Relaxed crystal structures

NaV2O3 (Cmc21), relaxed in r2SCAN+U:
{"group": "Cmc2_1", "cell": {"a": 2.954, "b": 5.293, "c": 15.924}, "sites": [["O", "4a", 0, -0.0003, 0], ["V", "4a", 0, 0.6633, 0.0676], ["O", "4a", 0, 0.3279, 0.1477], ["V", "4a", 0, -0.0066, 0.2281], ["O", "4a", 0, 0.6579, 0.2955], ["Na", "4a", 0, 0.3273, 0.3937]]}

NaV2O3 (P1), relaxed in r2SCAN+U:
{"group": "P1", "cell": {"a": 5.905, "b": 3.028, "c": 8.214, "alpha": 101.23, "beta": 90.3, "gamma": 119.03}, "sites": [["V", "1a", 0.376, 0.423, 0.1345], ["V", "1a", 0.8563, 0.4351, 0.1397], ["V", "1a", 0.0937, 0.299, 0.4554], ["V", "1a", 0.5746, 0.3094, 0.4603], ["O", "1a", 0.0174, 0.0218, 0.0102], ["O", "1a", 0.5053, -0.0079, 0.9973], ["O", "1a", 0.2292, 0.8583, 0.2939], ["O", "1a", 0.7213, 0.8762, 0.3027], ["O", "1a", 0.4452, 0.741, 0.5967], ["O", "1a", 0.9332, 0.7138, 0.5849], ["Na", "1a", 0.3062, 0.203, 0.7883], ["Na", "1a", 0.8143, 0.2117, 0.791]]}

KV4O5 (P1), relaxed in r2SCAN+U:
{"group": "P1", "cell": {"a": 6.169, "b": 3.078, "c": 13.593, "alpha": 83.79, "beta": 90.35, "gamma": 120.5}, "sites": [["V", "1a", 0.334, 0.277, 0.0745], ["V", "1a", 0.8462, 0.307, 0.0691], ["V", "1a", 0.4756, 0.8339, 0.2581], ["V", "1a", 0.9723, 0.8192, 0.2578], ["V", "1a", 0.1167, 0.3789, 0.4422], ["V", "1a", 0.6149, 0.3753, 0.4434], ["V", "1a", 0.2494, 0.9098, 0.6284], ["V", "1a", 0.7541, 0.9059, 0.6266], ["O", "1a", 0.0107, -0.01, -0.0076], ["O", "1a", 0.5328, 1.0181, 0.9993], ["O", "1a", 0.1487, 0.5451, 0.1679], ["O", "1a", 0.6618, 0.5753, 0.1655], ["O", "1a", 0.2955, 0.1059, 0.3502], ["O", "1a", 0.7945, 0.0992, 0.3513], ["O", "1a", 0.4279, 0.6452, 0.5345], ["O", "1a", 0.9411, 0.6496, 0.5329], ["O", "1a", 0.5544, 0.1789, 0.7011], ["O", "1a", 0.0844, 0.1882, 0.7039], ["K", "1a", 0.3842, 0.4315, 0.8503], ["K", "1a", 0.8793, 0.4183, 0.8416]]}

NaV4O5 (Cm), relaxed in r2SCAN+U:
{"group": "Cm", "cell": {"a": 26.275, "b": 3.026, "c": 5.222, "beta": 94.26}, "sites": [["Na", "2a", 0, 0, 0], ["Na", "2a", 0.4983, 0, 0.4996], ["V", "2a", 0.0996, 0, 0.3678], ["V", "2a", 0.1978, 0, 0.7174], ["V", "2a", 0.2945, 0, 0.0924], ["V", "2a", 0.3912, 0, 0.4669], ["V", "2a", 0.5996, 0, 0.8672], ["V", "2a", 0.698, 0, 0.2176], ["V", "2a", 0.7954, 0, 0.5922], ["V", "2a", 0.8935, 0, 0.9686], ["O", "2a", 0.0585, 0, 0.6892], ["O", "2a", 0.1495, 0, 0.0415], ["O", "2a", 0.2467, 0, 0.407], ["O", "2a", 0.343, 0, 0.7823], ["O", "2a", 0.4325, 0, 0.1394], ["O", "2a", 0.5587, 0, 0.1901], ["O", "2a", 0.6495, 0, 0.5411], ["O", "2a", 0.7467, 0, 0.9045], ["O", "2a", 0.8431, 0, 0.2723], ["O", "2a", 0.932, 0, 0.6496]]}

Li3V7O10 (P1), relaxed in r2SCAN+U:
{"group": "P1", "cell": {"a": 5.073, "b": 5.117, "c": 8.518, "alpha": 115.53, "beta": 67.27, "gamma": 98.65}, "sites": [["Li", "1a", 0, 0, 0], ["Li", "1a", 0.8139, 0.6001, 0.1895], ["Li", "1a", 0.0084, -0.0164, 0.48], ["V", "1a", 0.3946, 0.8083, 0.1028], ["V", "1a", 0.2124, 0.3856, 0.2883], ["V", "1a", 0.613, 0.1965, 0.3828], ["V", "1a", 0.4145, 0.789, 0.5844], ["V", "1a", 0.8061, 0.6044, 0.6927], ["V", "1a", 0.1966, 0.3934, 0.8003], ["V", "1a", 0.6177, 0.1825, 0.8827], ["O", "1a", 0.2285, 0.3991, 0.0425], ["O", "1a", 0.6086, 0.1876, 0.1325], ["O", "1a", 0.0055, -0.0028, 0.2402], ["O", "1a", 0.4099, 0.7961, 0.3419], ["O", "1a", 0.813, 0.5935, 0.4409], ["O", "1a", 0.2074, 0.3986, 0.5454], ["O", "1a", 0.6084, 0.1946, 0.6369], ["O", "1a", 0.0135, -0.0111, 0.7388], ["O", "1a", 0.4037, 0.7971, 0.8433], ["O", "1a", 0.7856, 0.5852, 0.9385]]}

Li3V7O10 (P1), relaxed in r2SCAN+U:
{"group": "P1", "cell": {"a": 5.088, "b": 5.18, "c": 8.449, "alpha": 115.6, "beta": 66.48, "gamma": 98.96}, "sites": [["Li", "1a", 0, 0, 0], ["Li", "1a", 0.8153, 0.6143, 0.1973], ["Li", "1a", 0.0128, -0.0132, 0.4823], ["V", "1a", 0.4052, 0.7932, 0.0953], ["V", "1a", 0.1986, 0.4009, 0.3009], ["V", "1a", 0.6222, 0.1963, 0.3828], ["V", "1a", 0.4124, 0.8043, 0.5919], ["V", "1a", 0.8218, 0.5937, 0.6813], ["V", "1a", 0.2, 0.3922, 0.8019], ["V", "1a", 0.6072, 0.2059, 0.896], ["O", "1a", 0.205, 0.4093, 0.0566], ["O", "1a", 0.5884, 0.1864, 0.1415], ["O", "1a", 0.0221, -0.0011, 0.239], ["O", "1a", 0.4133, 0.7991, 0.3426], ["O", "1a", 0.8076, 0.6048, 0.4432], ["O", "1a", 0.2208, 0.4056, 0.5452], ["O", "1a", 0.6096, 0.1953, 0.6389], ["O", "1a", 0.0106, -0.0061, 0.7419], ["O", "1a", 0.4172, 0.7914, 0.8393], ["O", "1a", 0.8013, 0.6009, 0.9356]]}

Ti2V7O11 (P1), relaxed in r2SCAN+U:
{"group": "P1", "cell": {"a": 5.234, "b": 5.132, "c": 7.89, "alpha": 83.74, "beta": 88.86, "gamma": 98.14}, "sites": [["Ti", "1a", 0.455, 0.727, 0.091], ["Ti", "1a", 0.1692, 0.094, 0.6484], ["V", "1a", 0.9066, 0.4175, 0.1875], ["V", "1a", 0.3619, 0.1602, 0.2829], ["V", "1a", 0.8173, 0.8755, 0.3763], ["V", "1a", 0.2717, 0.5935, 0.4696], ["V", "1a", 0.6473, 0.804, 0.7337], ["V", "1a", 0.0799, 0.5255, 0.8312], ["V", "1a", 0.5519, 0.2362, 0.9089], ["O", "1a", 0.256, 0.3736, 0.0539], ["O", "1a", 0.6675, 0.057, 0.1448], ["O", "1a", 0.1522, 0.7776, 0.2414], ["O", "1a", 0.578, 0.5375, 0.3026], ["O", "1a", 0.0497, 0.2393, 0.4211], ["O", "1a", 0.4758, 0.9561, 0.511], ["O", "1a", 0.9812, 0.7384, 0.6055], ["O", "1a", 0.3988, 0.4301, 0.6981], ["O", "1a", 0.8808, 0.1612, 0.775], ["O", "1a", 0.3211, 0.8853, 0.8656], ["O", "1a", 0.7457, 0.5986, 0.9655]]}

Sc2V7O10 (P1), relaxed in r2SCAN+U:
{"group": "P1", "cell": {"a": 5.244, "b": 5.33, "c": 8.621, "alpha": 114.01, "beta": 65.98, "gamma": 100.1}, "sites": [["Sc", "1a", 0.406, 0.812, 0.094], ["Sc", "1a", 0.1825, 0.3867, 0.8015], ["V", "1a", 0.7991, 0.588, 0.1886], ["V", "1a", 0.1812, 0.3879, 0.2915], ["V", "1a", 0.6041, 0.1875, 0.3877], ["V", "1a", -0.0127, -0.0056, 0.4967], ["V", "1a", 0.3882, 0.7938, 0.6044], ["V", "1a", 0.8145, 0.5962, 0.6896], ["V", "1a", 0.5912, 0.181, 0.8941], ["O", "1a", 0.2079, 0.4167, 0.0441], ["O", "1a", 0.5769, 0.2062, 0.1508], ["O", "1a", 0.0007, 0.9864, 0.2491], ["O", "1a", 0.3933, 0.7906, 0.3453], ["O", "1a", 0.7875, 0.5942, 0.4444], ["O", "1a", 0.2044, 0.3887, 0.5422], ["O", "1a", 0.5899, 0.196, 0.6462], ["O", "1a", -0.0032, -0.0038, 0.7381], ["O", "1a", 0.4153, 0.7723, 0.8387], ["O", "1a", 0.7872, 0.5701, 0.9382]]}

Sc2V7O10 (P-1), relaxed in r2SCAN+U:
{"group": "P-1", "cell": {"a": 5.22, "b": 5.36, "c": 8.651, "alpha": 114.39, "beta": 66.15, "gamma": 99.95}, "sites": [["Sc", "2i", 0.3998, 0.8106, 0.1023], ["V", "2i", 0.8099, 0.5928, 0.1938], ["V", "2i", 0.1847, 0.3897, 0.2971], ["V", "2i", 0.605, 0.1984, 0.3971], ["V", "1b", 0, 0, 0.5], ["O", "2i", 0.2184, 0.4197, 0.0492], ["O", "2i", 0.5829, 0.206, 0.1523], ["O", "2i", -0.0015, 0.9914, 0.2572], ["O", "2i", 0.4011, 0.795, 0.3475], ["O", "2i", 0.7953, 0.6003, 0.4519]]}
